Relaxed point defects in Pd3Ti (P63/mmc)

Each is one defect in a periodic cell, named by the atoms that it adds and removes. Nearby atoms may have rearranged, and its site needn't be the most stable one. Unless it was free, the lattice is the bulk crystal's, which may come from another functional.

One Pd vacancy (Pd35Ti12), relaxed in r2SCAN:
47
Lattice="8.2795 4.7802 0 -8.2795 4.7802 0 27.5984 0 8.9537" pbc="T T T"
Pd 4.114 0.871 1.119
Ti 0.025 3.208 1.122
Ti 5.494 3.208 1.116
Pd 8.274 3.192 1.118
Pd -1.374 5.59 1.121
Pd 1.385 5.563 1.121
Pd 4.135 5.563 1.118
Pd 6.894 5.59 1.118
Pd 9.685 5.651 1.119
Ti 2.76 7.97 1.119
Pd 5.525 7.972 1.12
Pd 11.04 1.589 3.346
Pd 4.115 3.936 3.303
Pd 9.666 3.987 3.347
Pd 12.411 3.99 3.349
Pd 9.684 8.716 3.305
Ti 8.281 1.591 3.357
Pd 6.88 3.982 3.358
Pd 15.197 3.984 3.361
Ti 5.516 6.372 3.351
Pd 8.28 6.382 3.359
Ti 11.041 6.397 3.365
Pd 13.796 6.382 3.361
Pd 17.948 0.8 5.593
Pd 13.795 3.177 5.596
Ti 16.559 3.191 5.596
Pd 19.323 3.177 5.596
Ti 22.076 3.186 5.592
Pd 12.41 5.571 5.61
Pd 15.187 5.572 5.611
Pd 17.931 5.572 5.581
Pd 20.708 5.571 5.582
Pd 23.449 5.58 5.599
Pd 16.559 7.957 5.596
Ti 19.321 7.966 5.601
Pd 22.078 1.589 7.847
Ti 24.837 1.591 7.836
Pd 17.921 3.984 7.831
Pd 20.707 3.99 7.843
Pd 23.452 3.987 7.845
Pd 26.238 3.982 7.834
Pd 19.322 6.382 7.831
Ti 22.077 6.397 7.827
Pd 24.838 6.382 7.833
Ti 27.602 6.372 7.841
Pd 29.003 3.936 7.89
Pd 23.434 8.716 7.887
